Relaxed structures from a DFT study of an adlayer of CHC on Si-terminated Mo3Si(110)

They can include metastable forms and reference structures, such as a clean host or a free molecule. Learned potentials proposed many of the starting structures, and made any amorphous part.

A slab (C2HMo48Si24), relaxed in rev-vdW-DF2 with the first 32 atoms held:
75
Lattice="11.9807 0 0 -3.9936 11.2955 0 0 0 25" pbc="T T F"
Si 5.99 0 6
Si 9.984 1.412 6
Si 1.997 2.824 6
Si 5.99 4.236 6
Si -1.997 5.648 6
Si 1.997 7.06 6
Si 5.99 8.472 6
Si -1.997 9.884 6
Mo 0.499 0.706 6.865
Mo 3.494 0.706 6.865
Mo -0.499 3.53 6.865
Mo 8.486 3.53 6.865
Mo 4.493 6.354 6.865
Mo 7.488 6.354 6.865
Mo 0.499 9.178 6.865
Mo 3.494 9.178 6.865
Mo 7.987 0.706 7.729
Mo 5.99 2.118 7.729
Mo 3.994 3.53 7.729
Mo 1.997 4.942 7.729
Mo 0 6.354 7.729
Mo -1.997 7.766 7.729
Mo 7.987 9.178 7.729
Mo 5.99 10.589 7.729
Mo 1.498 2.118 8.594
Mo 10.483 2.118 8.594
Mo 6.489 4.942 8.594
Mo 9.485 4.942 8.594
Mo 2.496 7.766 8.594
Mo 5.491 7.766 8.594
Mo -1.498 10.589 8.594
Mo 1.498 10.589 8.594
Si 0.012 0.015 9.444
Si 3.99 1.412 9.43
Si 7.994 2.839 9.422
Si -0.01 4.224 9.437
Si 4.008 5.659 9.432
Si 7.979 7.045 9.44
Si 0.007 8.484 9.431
Si 3.989 9.868 9.438
Mo 9.423 0.634 10.316
Mo 6.542 0.767 10.313
Mo 2.552 3.607 10.309
Mo 1.433 6.275 10.319
Mo -1.442 6.441 10.322
Mo -2.553 9.092 10.319
Mo 6.556 9.258 10.32
Mo 5.442 3.457 10.353
Mo 2.012 0.713 11.171
Mo 0.004 2.119 11.159
Mo 9.997 3.538 11.17
Mo 7.983 4.934 11.153
Mo 5.998 6.369 11.172
Mo 3.991 7.767 11.157
Mo 1.987 9.167 11.167
Mo 0.006 10.583 11.156
Mo 4.451 2.031 12.143
Mo 7.539 2.177 12.076
Mo 0.455 4.88 12.111
Mo 3.512 5.044 12.064
Mo 8.445 7.704 12.115
Mo -0.462 7.827 12.113
Mo 4.461 10.489 12.074
Mo 7.531 10.655 12.107
Si 9.94 1.349 12.693
Si 2.036 2.899 12.69
Si -1.959 5.711 12.693
Si 1.935 6.999 12.693
Si 6.047 8.541 12.697
Si -2.042 9.823 12.688
Si 5.921 4.267 12.753
Si 2.06 11.268 12.781
C 6.127 1.606 13.589
C 5.539 2.814 13.997
H 5.04 2.997 14.957

A slab (C2HMo48Si24), relaxed in rev-vdW-DF2 with the first 32 atoms held:
75
Lattice="11.9807 0 0 -3.9936 11.2955 0 0 0 25" pbc="T T F"
Si 5.99 0 6
Si 9.984 1.412 6
Si 1.997 2.824 6
Si 5.99 4.236 6
Si -1.997 5.648 6
Si 1.997 7.06 6
Si 5.99 8.472 6
Si -1.997 9.884 6
Mo 0.499 0.706 6.865
Mo 3.494 0.706 6.865
Mo -0.499 3.53 6.865
Mo 8.486 3.53 6.865
Mo 4.493 6.354 6.865
Mo 7.488 6.354 6.865
Mo 0.499 9.178 6.865
Mo 3.494 9.178 6.865
Mo 7.987 0.706 7.729
Mo 5.99 2.118 7.729
Mo 3.994 3.53 7.729
Mo 1.997 4.942 7.729
Mo 0 6.354 7.729
Mo -1.997 7.766 7.729
Mo 7.987 9.178 7.729
Mo 5.99 10.589 7.729
Mo 1.498 2.118 8.594
Mo 10.483 2.118 8.594
Mo 6.489 4.942 8.594
Mo 9.485 4.942 8.594
Mo 2.496 7.766 8.594
Mo 5.491 7.766 8.594
Mo -1.498 10.589 8.594
Mo 1.498 10.589 8.594
Si 0.01 0.013 9.44
Si 3.994 1.412 9.419
Si 7.997 2.843 9.443
Si -0.015 4.226 9.441
Si 3.999 5.652 9.431
Si 7.984 7.049 9.43
Si 0.009 8.483 9.438
Si 3.987 9.869 9.442
Mo 9.431 0.621 10.321
Mo 6.547 0.785 10.308
Mo 2.526 3.585 10.313
Mo 1.448 6.273 10.312
Mo -1.443 6.439 10.321
Mo -2.561 9.091 10.321
Mo 6.553 9.267 10.322
Mo 5.45 3.471 10.363
Mo 1.989 0.706 11.148
Mo 6.009 6.377 11.137
Mo -0.003 2.106 11.179
Mo 9.984 3.53 11.164
Mo 7.998 4.969 11.177
Mo 3.999 7.773 11.169
Mo 2 9.176 11.164
Mo -0.007 10.566 11.163
Mo 4.354 1.973 12.048
Mo 7.54 2.191 12.079
Mo 0.446 4.876 12.089
Mo 3.581 5.021 12.087
Mo 8.448 7.708 12.122
Mo -0.437 7.825 12.104
Mo 4.439 10.531 12.11
Mo 7.532 10.655 12.115
Si 6.022 0.082 12.694
Si 9.922 1.347 12.693
Si -1.937 5.717 12.696
Si 1.97 6.976 12.703
Si 6.037 8.54 12.69
Si -2.042 9.817 12.688
Si 2.014 2.928 12.812
Si 6.04 4.205 12.798
C 3.745 3.25 13.574
C 4.571 4.311 14.008
H 4.43 4.968 14.874

A slab (C2HMo48Si24), relaxed in rev-vdW-DF2 with the first 32 atoms held:
75
Lattice="11.9807 0 0 -3.9936 11.2955 0 0 0 25" pbc="T T F"
Si 5.99 0 6
Si 9.984 1.412 6
Si 1.997 2.824 6
Si 5.99 4.236 6
Si -1.997 5.648 6
Si 1.997 7.06 6
Si 5.99 8.472 6
Si -1.997 9.884 6
Mo 0.499 0.706 6.865
Mo 3.494 0.706 6.865
Mo -0.499 3.53 6.865
Mo 8.486 3.53 6.865
Mo 4.493 6.354 6.865
Mo 7.488 6.354 6.865
Mo 0.499 9.178 6.865
Mo 3.494 9.178 6.865
Mo 7.987 0.706 7.729
Mo 5.99 2.118 7.729
Mo 3.994 3.53 7.729
Mo 1.997 4.942 7.729
Mo 0 6.354 7.729
Mo -1.997 7.766 7.729
Mo 7.987 9.178 7.729
Mo 5.99 10.589 7.729
Mo 1.498 2.118 8.594
Mo 10.483 2.118 8.594
Mo 6.489 4.942 8.594
Mo 9.485 4.942 8.594
Mo 2.496 7.766 8.594
Mo 5.491 7.766 8.594
Mo -1.498 10.589 8.594
Mo 1.498 10.589 8.594
Si 0.01 0.009 9.435
Si 3.987 1.408 9.446
Si 7.997 2.838 9.419
Si -0.005 4.231 9.43
Si 3.995 5.652 9.423
Si 0.005 8.479 9.442
Si 3.989 9.87 9.43
Si 7.99 7.034 9.462
Mo 9.426 0.618 10.315
Mo 6.555 0.787 10.312
Mo 2.548 3.614 10.312
Mo 1.439 6.273 10.311
Mo -2.548 9.101 10.3
Mo 6.565 9.251 10.32
Mo 5.443 3.458 10.361
Mo -1.455 6.434 10.352
Mo 10.002 3.498 11.105
Mo 5.952 6.38 11.096
Mo 3.97 7.774 11.147
Mo 1.998 0.694 11.171
Mo 0.019 2.111 11.157
Mo 7.984 4.906 11.193
Mo 1.998 9.201 11.161
Mo 0.002 10.599 11.165
Mo 4.463 2.081 12.112
Mo 7.565 2.19 12.058
Mo 0.472 4.868 12.108
Mo 3.516 5.028 12.095
Mo -0.447 7.845 12.088
Mo 4.45 10.533 12.105
Mo 7.538 10.633 12.108
Mo 8.334 7.629 12.154
Si 6.043 0.087 12.697
Si 9.962 1.354 12.679
Si 2.05 2.885 12.691
Si 1.94 7.011 12.685
Si 5.995 8.527 12.693
Si -2.066 9.779 12.698
Si 5.83 4.266 12.822
Si -1.819 5.715 12.809
C 8.325 5.764 13.202
C 7.549 4.605 13.497
H 8.039 3.812 14.101

A slab (C2HMo48Si24), relaxed in rev-vdW-DF2 with the first 32 atoms held:
75
Lattice="11.9807 0 0 -3.9936 11.2955 0 0 0 25" pbc="T T F"
Si 5.99 0 6
Si 9.984 1.412 6
Si 1.997 2.824 6
Si 5.99 4.236 6
Si -1.997 5.648 6
Si 1.997 7.06 6
Si 5.99 8.472 6
Si -1.997 9.884 6
Mo 0.499 0.706 6.865
Mo 3.494 0.706 6.865
Mo -0.499 3.53 6.865
Mo 8.486 3.53 6.865
Mo 4.493 6.354 6.865
Mo 7.488 6.354 6.865
Mo 0.499 9.178 6.865
Mo 3.494 9.178 6.865
Mo 7.987 0.706 7.729
Mo 5.99 2.118 7.729
Mo 3.994 3.53 7.729
Mo 1.997 4.942 7.729
Mo 0 6.354 7.729
Mo -1.997 7.766 7.729
Mo 7.987 9.178 7.729
Mo 5.99 10.589 7.729
Mo 1.498 2.118 8.594
Mo 10.483 2.118 8.594
Mo 6.489 4.942 8.594
Mo 9.485 4.942 8.594
Mo 2.496 7.766 8.594
Mo 5.491 7.766 8.594
Mo -1.498 10.589 8.594
Mo 1.498 10.589 8.594
Si 0.005 0.005 9.432
Si 3.984 1.403 9.426
Si 7.998 2.835 9.439
Si -0.012 4.223 9.438
Si 3.996 5.65 9.426
Si 7.981 7.055 9.443
Si 0.002 8.488 9.436
Si 3.992 9.866 9.44
Mo 9.442 0.619 10.314
Mo 6.559 0.792 10.319
Mo 5.432 3.445 10.318
Mo 2.552 3.611 10.323
Mo 1.438 6.264 10.316
Mo -1.453 6.452 10.309
Mo -2.572 9.112 10.323
Mo 6.556 9.254 10.357
Mo 0.013 10.607 11.14
Mo 1.995 0.709 11.164
Mo -0.002 2.112 11.166
Mo 9.986 3.538 11.156
Mo 7.988 4.942 11.169
Mo 5.977 6.325 11.152
Mo 3.959 7.738 11.153
Mo 1.991 9.178 11.154
Mo 4.444 2.049 12.101
Mo 7.536 2.18 12.118
Mo 0.44 4.875 12.107
Mo 3.53 5.001 12.109
Mo -0.451 7.845 12.091
Mo 4.41 10.533 12.068
Mo 8.395 7.7 12.224
Mo 7.54 10.658 12.219
Si 6.028 0.07 12.694
Si 9.93 1.383 12.687
Si 2.036 2.887 12.693
Si 5.94 4.159 12.692
Si -1.951 5.72 12.698
Si 1.929 6.987 12.693
Si 5.897 8.461 12.67
Si -1.977 9.835 12.67
C 7.643 8.781 13.705
C 6.686 9.702 14.051
H 6.278 10.071 14.99

A slab (C8H4Mo48Si24), relaxed in rev-vdW-DF2 with the first 32 atoms held:
84
Lattice="11.9807 0 0 -3.9936 11.2955 0 0 0 25" pbc="T T F"
Si 5.99 0 6
Si 9.984 1.412 6
Si 1.997 2.824 6
Si 5.99 4.236 6
Si -1.997 5.648 6
Si 1.997 7.06 6
Si 5.99 8.472 6
Si -1.997 9.884 6
Mo 0.499 0.706 6.865
Mo 3.494 0.706 6.865
Mo -0.499 3.53 6.865
Mo 8.486 3.53 6.865
Mo 4.493 6.354 6.865
Mo 7.488 6.354 6.865
Mo 0.499 9.178 6.865
Mo 3.494 9.178 6.865
Mo 7.987 0.706 7.729
Mo 5.99 2.118 7.729
Mo 3.994 3.53 7.729
Mo 1.997 4.942 7.729
Mo 0 6.354 7.729
Mo -1.997 7.766 7.729
Mo 7.987 9.178 7.729
Mo 5.99 10.589 7.729
Mo 1.498 2.118 8.594
Mo 10.483 2.118 8.594
Mo 6.489 4.942 8.594
Mo 9.485 4.942 8.594
Mo 2.496 7.766 8.594
Mo 5.491 7.766 8.594
Mo -1.498 10.589 8.594
Mo 1.498 10.589 8.594
Si 0 0.005 9.425
Si 3.986 1.397 9.412
Si 7.987 2.829 9.425
Si -0.007 4.221 9.412
Si 3.993 5.653 9.425
Si 7.98 7.045 9.412
Si 0 8.477 9.425
Si 3.986 9.869 9.412
Mo 9.44 0.659 10.304
Mo 6.541 0.758 10.349
Mo 5.447 3.483 10.304
Mo 2.547 3.582 10.349
Mo 1.453 6.306 10.304
Mo -1.446 6.405 10.349
Mo -2.54 9.13 10.304
Mo 6.541 9.229 10.349
Mo -0.001 2.136 11.15
Mo 7.987 4.96 11.15
Mo 3.993 7.784 11.15
Mo -0.001 10.608 11.15
Mo 1.978 0.689 11.199
Mo 9.965 3.513 11.198
Mo 5.971 6.337 11.199
Mo 1.977 9.161 11.199
Mo 4.479 2.018 12.035
Mo 0.486 4.842 12.035
Mo 8.473 7.666 12.035
Mo 4.479 10.489 12.035
Mo 7.52 2.23 12.107
Mo 3.526 5.054 12.107
Mo -0.467 7.878 12.106
Mo 7.52 10.702 12.106
Si 9.883 1.395 12.812
Si 2.077 2.789 12.768
Si 5.891 4.219 12.812
Si -1.916 5.613 12.768
Si 1.897 7.044 12.812
Si 6.07 8.437 12.768
Si -2.097 9.868 12.812
Si 2.077 11.261 12.768
C 5.848 2.551 13.592
C 1.854 5.376 13.592
C -2.139 8.2 13.592
C 5.847 11.021 13.591
C 6.543 1.391 13.991
C 2.549 4.215 13.991
C -1.444 7.04 13.991
C 6.544 9.862 13.991
H 7.107 1.246 14.921
H 3.112 4.069 14.921
H -0.881 6.894 14.921
H 7.109 9.718 14.921

A slab (C8H4Mo48Si24), relaxed in rev-vdW-DF2 with the first 32 atoms held:
84
Lattice="11.9807 0 0 -3.9936 11.2955 0 0 0 25" pbc="T T F"
Si 5.99 0 6
Si 9.984 1.412 6
Si 1.997 2.824 6
Si 5.99 4.236 6
Si -1.997 5.648 6
Si 1.997 7.06 6
Si 5.99 8.472 6
Si -1.997 9.884 6
Mo 0.499 0.706 6.865
Mo 3.494 0.706 6.865
Mo -0.499 3.53 6.865
Mo 8.486 3.53 6.865
Mo 4.493 6.354 6.865
Mo 7.488 6.354 6.865
Mo 0.499 9.178 6.865
Mo 3.494 9.178 6.865
Mo 7.987 0.706 7.729
Mo 5.99 2.118 7.729
Mo 3.994 3.53 7.729
Mo 1.997 4.942 7.729
Mo 0 6.354 7.729
Mo -1.997 7.766 7.729
Mo 7.987 9.178 7.729
Mo 5.99 10.589 7.729
Mo 1.498 2.118 8.594
Mo 10.483 2.118 8.594
Mo 6.489 4.942 8.594
Mo 9.485 4.942 8.594
Mo 2.496 7.766 8.594
Mo 5.491 7.766 8.594
Mo -1.498 10.589 8.594
Mo 1.498 10.589 8.594
Si 0 0.008 9.431
Si 3.988 1.416 9.425
Si 7.987 2.846 9.416
Si -0.007 4.224 9.406
Si 4.001 5.646 9.424
Si 7.978 7.04 9.418
Si -0.003 8.471 9.416
Si 3.996 9.864 9.413
Mo 6.545 0.748 10.307
Mo 9.436 0.668 10.31
Mo 5.447 3.474 10.349
Mo 2.539 3.59 10.347
Mo 1.453 6.306 10.303
Mo -2.546 9.128 10.301
Mo 6.545 9.229 10.347
Mo -1.452 6.402 10.351
Mo 0.017 2.135 11.149
Mo 3.986 7.782 11.149
Mo -0.006 10.59 11.143
Mo 2.005 0.704 11.198
Mo 9.991 3.525 11.2
Mo 7.986 4.945 11.151
Mo 5.963 6.337 11.205
Mo 1.971 9.166 11.184
Mo 7.53 2.199 12.036
Mo 0.481 4.848 12.031
Mo 8.466 7.667 12.036
Mo 4.467 10.496 12.033
Mo 4.501 1.982 12.106
Mo 3.5 5.074 12.111
Mo -0.48 7.886 12.097
Mo 7.512 10.705 12.105
Si 9.907 1.411 12.805
Si 2.121 2.805 12.786
Si 5.89 4.237 12.785
Si -1.922 5.619 12.773
Si 1.883 7.079 12.805
Si 6.065 8.448 12.767
Si -2.11 9.873 12.811
Si 2.089 11.255 12.793
C 6.165 1.601 13.581
C 1.819 5.424 13.588
C -2.143 8.207 13.59
C 5.849 11.049 13.588
C 5.522 2.777 14.004
C 2.502 4.264 13.997
C -1.446 7.048 13.991
C 6.517 9.879 13.997
H 3.038 4.135 14.947
H -0.879 6.906 14.919
H 7.074 9.73 14.93
H 4.999 2.912 14.96

A slab (C12H6Mo48Si24), relaxed in rev-vdW-DF2 with the first 32 atoms held:
90
Lattice="11.9807 0 0 -3.9936 11.2955 0 0 0 25" pbc="T T F"
Si 5.99 0 6
Si 9.984 1.412 6
Si 1.997 2.824 6
Si 5.99 4.236 6
Si -1.997 5.648 6
Si 1.997 7.06 6
Si 5.99 8.472 6
Si -1.997 9.884 6
Mo 0.499 0.706 6.865
Mo 3.494 0.706 6.865
Mo -0.499 3.53 6.865
Mo 8.486 3.53 6.865
Mo 4.493 6.354 6.865
Mo 7.488 6.354 6.865
Mo 0.499 9.178 6.865
Mo 3.494 9.178 6.865
Mo 7.987 0.706 7.729
Mo 5.99 2.118 7.729
Mo 3.994 3.53 7.729
Mo 1.997 4.942 7.729
Mo 0 6.354 7.729
Mo -1.997 7.766 7.729
Mo 7.987 9.178 7.729
Mo 5.99 10.589 7.729
Mo 1.498 2.118 8.594
Mo 10.483 2.118 8.594
Mo 6.489 4.942 8.594
Mo 9.485 4.942 8.594
Mo 2.496 7.766 8.594
Mo 5.491 7.766 8.594
Mo -1.498 10.589 8.594
Mo 1.498 10.589 8.594
Si 4.022 1.408 9.397
Si 7.978 2.837 9.431
Si -0.012 4.211 9.424
Si 3.961 5.641 9.44
Si 8.015 7.056 9.397
Si -0.009 8.484 9.432
Si 3.982 9.858 9.424
Si 7.955 11.289 9.44
Mo 9.428 0.665 10.31
Mo 6.534 0.765 10.346
Mo 1.441 6.313 10.311
Mo -1.453 6.413 10.346
Mo 5.438 3.52 10.363
Mo 2.514 3.562 10.398
Mo -2.55 9.168 10.363
Mo 6.508 9.21 10.398
Mo 2.022 0.696 11.008
Mo 6.015 6.343 11.008
Mo 7.983 4.96 11.148
Mo -0.004 10.608 11.148
Mo -0.02 2.125 11.189
Mo 9.976 3.533 11.201
Mo 3.974 7.773 11.189
Mo 1.989 9.181 11.201
Mo 4.456 2.044 12.052
Mo 7.501 2.238 12.116
Mo 0.519 4.845 12.051
Mo 8.449 7.692 12.052
Mo -0.486 7.886 12.116
Mo 4.513 10.493 12.051
Mo 3.523 5.146 12.17
Mo 7.516 10.794 12.17
Si 9.82 1.48 12.817
Si 2.055 2.742 12.82
Si -1.923 5.596 12.764
Si 1.833 7.128 12.817
Si 6.048 8.389 12.82
Si 2.07 11.244 12.764
C 1.097 1.096 12.915
Si 5.988 4.22 12.942
C 5.091 6.743 12.915
Si -2 9.868 12.943
C 5.824 2.492 13.596
C 1.825 5.511 13.618
C -2.163 8.139 13.596
C 5.819 11.158 13.618
C 5.06 5.597 13.777
C -2.928 11.246 13.777
C 6.534 1.338 13.992
C 2.331 4.272 13.996
C -1.453 6.986 13.992
C 6.324 9.92 13.996
H 4.741 5.636 14.828
H -3.246 11.285 14.828
H 7.108 1.206 14.917
H -0.88 6.853 14.918
H 2.79 4.062 14.973
H 6.782 9.709 14.973

A slab (C12H6Mo48Si24), relaxed in rev-vdW-DF2 with the first 32 atoms held:
90
Lattice="11.9807 0 0 -3.9936 11.2955 0 0 0 25" pbc="T T F"
Si 5.99 0 6
Si 9.984 1.412 6
Si 1.997 2.824 6
Si 5.99 4.236 6
Si -1.997 5.648 6
Si 1.997 7.06 6
Si 5.99 8.472 6
Si -1.997 9.884 6
Mo 0.499 0.706 6.865
Mo 3.494 0.706 6.865
Mo -0.499 3.53 6.865
Mo 8.486 3.53 6.865
Mo 4.493 6.354 6.865
Mo 7.488 6.354 6.865
Mo 0.499 9.178 6.865
Mo 3.494 9.178 6.865
Mo 7.987 0.706 7.729
Mo 5.99 2.118 7.729
Mo 3.994 3.53 7.729
Mo 1.997 4.942 7.729
Mo 0 6.354 7.729
Mo -1.997 7.766 7.729
Mo 7.987 9.178 7.729
Mo 5.99 10.589 7.729
Mo 1.498 2.118 8.594
Mo 10.483 2.118 8.594
Mo 6.489 4.942 8.594
Mo 9.485 4.942 8.594
Mo 2.496 7.766 8.594
Mo 5.491 7.766 8.594
Mo -1.498 10.589 8.594
Mo 1.498 10.589 8.594
Si 3.997 1.412 9.403
Si 7.966 2.827 9.401
Si 0.028 4.231 9.445
Si 3.968 5.653 9.404
Si -0.003 8.473 9.432
Si 4.004 9.884 9.443
Si -3.99 11.291 9.425
Si 8.019 7.048 9.457
Mo 6.559 0.724 10.346
Mo 2.564 3.593 10.326
Mo 1.453 6.297 10.321
Mo -2.537 9.11 10.323
Mo 9.461 0.646 10.361
Mo 5.455 3.487 10.353
Mo -1.422 6.393 10.382
Mo 6.549 9.194 10.386
Mo 9.936 3.556 11.013
Mo 5.926 6.364 11.025
Mo 3.974 7.773 11.129
Mo 0.017 10.614 11.134
Mo 1.985 0.696 11.167
Mo -0.003 2.128 11.17
Mo 7.954 4.94 11.188
Mo 1.973 9.184 11.207
Mo 4.499 1.975 12.022
Mo 7.517 2.221 12.079
Mo 3.53 5.022 12.147
Mo -0.506 7.878 12.149
Mo 4.518 10.483 12.13
Mo 7.484 10.699 12.118
Mo 0.544 4.687 12.244
Mo 8.508 7.543 12.253
Si 2.182 2.763 12.676
Si 1.922 7.132 12.743
Si -2.083 9.998 12.726
Si 9.863 1.605 12.844
Si -1.901 5.595 12.816
Si 5.988 8.414 12.846
Si 2.108 11.248 12.789
C -1.031 3.154 12.896
Si 5.888 4.275 12.928
C 6.902 5.937 12.907
C 5.885 2.539 13.567
C 1.97 5.592 13.632
C -2.064 8.489 13.648
C 5.893 11.278 13.581
C -1.016 4.3 13.784
C 6.918 7.093 13.765
C 2.258 4.279 13.938
C 6.287 10.003 13.933
C 6.57 1.382 13.993
C -1.735 7.197 13.957
H -0.751 4.248 14.849
H 7.162 7.056 14.838
H 7.153 1.252 14.913
H 2.403 3.905 14.962
H -1.571 6.823 14.98
H 6.561 9.694 14.955

A slab (C12H6Mo48Si24), relaxed in rev-vdW-DF2 with the first 32 atoms held:
90
Lattice="11.9807 0 0 -3.9936 11.2955 0 0 0 25" pbc="T T F"
Si 5.99 0 6
Si 9.984 1.412 6
Si 1.997 2.824 6
Si 5.99 4.236 6
Si -1.997 5.648 6
Si 1.997 7.06 6
Si 5.99 8.472 6
Si -1.997 9.884 6
Mo 0.499 0.706 6.865
Mo 3.494 0.706 6.865
Mo -0.499 3.53 6.865
Mo 8.486 3.53 6.865
Mo 4.493 6.354 6.865
Mo 7.488 6.354 6.865
Mo 0.499 9.178 6.865
Mo 3.494 9.178 6.865
Mo 7.987 0.706 7.729
Mo 5.99 2.118 7.729
Mo 3.994 3.53 7.729
Mo 1.997 4.942 7.729
Mo 0 6.354 7.729
Mo -1.997 7.766 7.729
Mo 7.987 9.178 7.729
Mo 5.99 10.589 7.729
Mo 1.498 2.118 8.594
Mo 10.483 2.118 8.594
Mo 6.489 4.942 8.594
Mo 9.485 4.942 8.594
Mo 2.496 7.766 8.594
Mo 5.491 7.766 8.594
Mo -1.498 10.589 8.594
Mo 1.498 10.589 8.594
Si 3.99 1.395 9.421
Si 7.982 2.822 9.418
Si 0.007 4.237 9.407
Si 3.958 5.646 9.406
Si 8.01 7.057 9.446
Si -0.021 8.492 9.44
Si 4.027 9.867 9.424
Si 7.98 11.287 9.432
Mo 9.443 0.646 10.307
Mo 2.553 3.575 10.347
Mo -1.443 6.411 10.314
Mo -2.548 9.128 10.335
Mo 6.526 0.719 10.414
Mo 5.457 3.501 10.36
Mo 1.449 6.335 10.356
Mo 6.539 9.202 10.389
Mo 5.941 6.358 11.012
Mo 2.022 9.163 11.027
Mo -0.001 2.141 11.124
Mo 1.965 0.708 11.192
Mo 9.976 3.533 11.165
Mo 7.975 4.949 11.177
Mo 3.97 7.755 11.153
Mo -0.002 10.61 11.216
Mo 4.507 1.991 12.032
Mo 7.506 2.265 12.083
Mo 0.507 4.84 12.053
Mo 3.56 5.024 12.112
Mo 4.49 10.549 12.108
Mo 7.462 10.717 12.127
Mo 8.517 7.537 12.233
Mo -0.496 7.928 12.195
Si -1.822 5.622 12.67
Si 9.902 1.555 12.759
Si 2.09 2.755 12.76
Si -2.16 9.985 12.773
Si 5.897 4.318 12.909
C 6.912 5.959 12.896
Si 5.967 8.448 12.862
C 1.09 9.526 12.928
Si 2.064 11.175 12.863
Si 2.031 7.018 12.953
C 5.883 2.601 13.561
C 1.883 5.276 13.589
C 5.854 11.291 13.609
C 6.924 7.121 13.748
C -2.109 8.461 13.686
C 1.065 8.377 13.787
C -1.758 7.156 13.941
C 6.473 1.402 13.986
C 2.583 4.124 14.002
C 6.292 10.029 13.963
H 7.18 7.085 14.817
H 0.747 8.417 14.839
H 7.017 1.248 14.928
H 3.154 3.989 14.928
H -1.535 6.755 14.94
H 6.593 9.743 14.984

A slab (C16H8Mo48Si24), relaxed in rev-vdW-DF2 with the first 32 atoms held:
96
Lattice="11.9807 0 0 -3.9936 11.2955 0 0 0 25" pbc="T T F"
Si 5.99 0 6
Si 9.984 1.412 6
Si 1.997 2.824 6
Si 5.99 4.236 6
Si -1.997 5.648 6
Si 1.997 7.06 6
Si 5.99 8.472 6
Si -1.997 9.884 6
Mo 0.499 0.706 6.865
Mo 3.494 0.706 6.865
Mo -0.499 3.53 6.865
Mo 8.486 3.53 6.865
Mo 4.493 6.354 6.865
Mo 7.488 6.354 6.865
Mo 0.499 9.178 6.865
Mo 3.494 9.178 6.865
Mo 7.987 0.706 7.729
Mo 5.99 2.118 7.729
Mo 3.994 3.53 7.729
Mo 1.997 4.942 7.729
Mo 0 6.354 7.729
Mo -1.997 7.766 7.729
Mo 7.987 9.178 7.729
Mo 5.99 10.589 7.729
Mo 1.498 2.118 8.594
Mo 10.483 2.118 8.594
Mo 6.489 4.942 8.594
Mo 9.485 4.942 8.594
Mo 2.496 7.766 8.594
Mo 5.491 7.766 8.594
Mo -1.498 10.589 8.594
Mo 1.498 10.589 8.594
Si 11.944 0 9.434
Si 4.036 1.398 9.446
Si 7.969 2.812 9.433
Si 0.007 4.226 9.423
Si 3.969 5.644 9.433
Si 8.025 7.06 9.393
Si -0.033 8.483 9.406
Si 4.008 9.874 9.454
Mo 9.417 0.664 10.329
Mo 5.454 3.502 10.347
Mo -1.436 6.399 10.332
Mo 6.53 0.734 10.433
Mo 2.529 3.554 10.395
Mo 1.463 6.322 10.355
Mo -2.547 9.163 10.395
Mo 6.525 9.215 10.362
Mo 2 0.683 10.976
Mo 6.019 6.33 10.996
Mo 1.964 9.212 11.018
Mo 7.995 4.962 11.121
Mo -0.01 2.14 11.189
Mo 9.992 3.554 11.187
Mo 3.984 7.765 11.192
Mo -0.035 10.563 11.195
Mo 8.466 7.677 12.03
Mo 4.449 2.01 12.14
Mo 7.532 2.279 12.111
Mo 0.545 4.822 12.061
Mo -0.463 7.84 12.093
Mo 3.536 5.141 12.156
Mo 4.561 10.34 12.229
Mo 7.469 10.791 12.165
Si 9.858 1.52 12.75
Si 2.078 2.732 12.83
Si -1.897 5.59 12.763
Si 6.12 8.36 12.772
C 1.104 1.085 12.899
Si 5.963 4.255 12.874
C 5.178 6.739 12.933
Si 1.87 7.195 12.874
C 2.863 8.868 12.911
C 4.687 0.137 13.13
Si -1.956 9.954 13.162
C -0.135 10.358 13.475
Si 6.482 0.105 13.564
C 5.902 2.562 13.617
C 1.863 5.524 13.585
C -2.162 8.172 13.554
C 9.894 -0.001 13.675
C 0.938 0.005 13.809
C 5.093 5.605 13.784
C 6.253 9.992 13.927
C 2.372 4.285 13.973
C -1.459 7.014 13.97
C 3.187 9.76 13.969
H 0.31 9.531 14.07
C 6.857 1.747 14.267
H 0.578 0.126 14.839
H 4.801 5.647 14.842
H -0.909 6.876 14.91
H 3.67 9.439 14.9
H 6.522 9.599 14.918
H 7.554 2.068 15.046
H 2.821 4.073 14.954
